Relaxed structures from a DFT study of a 5-layer stack of WS2 in AbA CaC AbA BcB CbC stacking; sites lettered from the bottom, anions in capitals

They can include metastable forms, forms that only their symmetry keeps from distorting, and reference structures, such as a clean host or a free molecule. Many lattices were held, and may come from another functional.

A free-standing sheet (10 S and 5 W atoms), relaxed in r2SCAN+rVV10:
15
Lattice="2.7482 -1.5867 0 2.7482 1.5867 0 0 0 43" pbc="T T F"
S 0 0 7.425
W 1.832 0 8.99
S 0 0 10.555
S 3.664 0 13.685
W 0 0 15.249
S 3.664 0 16.814
S 0 0 19.934
W 1.832 0 21.499
S 0 0 23.064
S 1.832 0 26.183
W 3.664 0 27.747
S 1.832 0 29.312
S 3.664 0 32.449
W 1.832 0 34.014
S 3.664 0 35.579

A free-standing sheet (10 S and 5 W atoms), relaxed in rev-vdW-DF2:
15
Lattice="2.7455 -1.5851 0 2.7455 1.5851 0 0 0 43" pbc="T T F"
S 0 0 7.501
W 1.83 0 9.08
S 0 0 10.659
S 3.661 0 13.71
W 0 0 15.29
S 3.661 0 16.87
S 0 0 19.92
W 1.83 0 21.499
S 0 0 23.079
S 1.83 0 26.128
W 3.661 0 27.707
S 1.83 0 29.288
S 3.661 0 32.344
W 1.83 0 33.924
S 3.661 0 35.502

A free-standing sheet (10 S and 5 W atoms), relaxed in optB86b-vdW:
15
Lattice="2.7439 -1.5842 0 2.7439 1.5842 0 0 0 43" pbc="T T F"
S 0 0 7.464
W 1.829 0 9.044
S 0 0 10.623
S 3.659 0 13.692
W 0 0 15.272
S 3.659 0 16.852
S 0 0 19.919
W 1.829 0 21.498
S 0 0 23.079
S 1.829 0 26.145
W 3.659 0 27.724
S 1.829 0 29.305
S 3.659 0 32.381
W 1.829 0 33.962
S 3.659 0 35.541

A free-standing sheet (10 S and 5 W atoms), relaxed in LDA:
15
Lattice="2.7114 -1.5654 0 2.7114 1.5654 0 0 0 43" pbc="T T F"
S 0 0 7.789
W 1.808 0 9.354
S 0 0 10.919
S 3.615 0 13.858
W 0 0 15.424
S 3.615 0 16.991
S 0 0 19.933
W 1.808 0 21.498
S 0 0 23.065
S 1.808 0 26.005
W 3.615 0 27.571
S 1.808 0 29.138
S 3.615 0 32.086
W 1.808 0 33.653
S 3.615 0 35.217
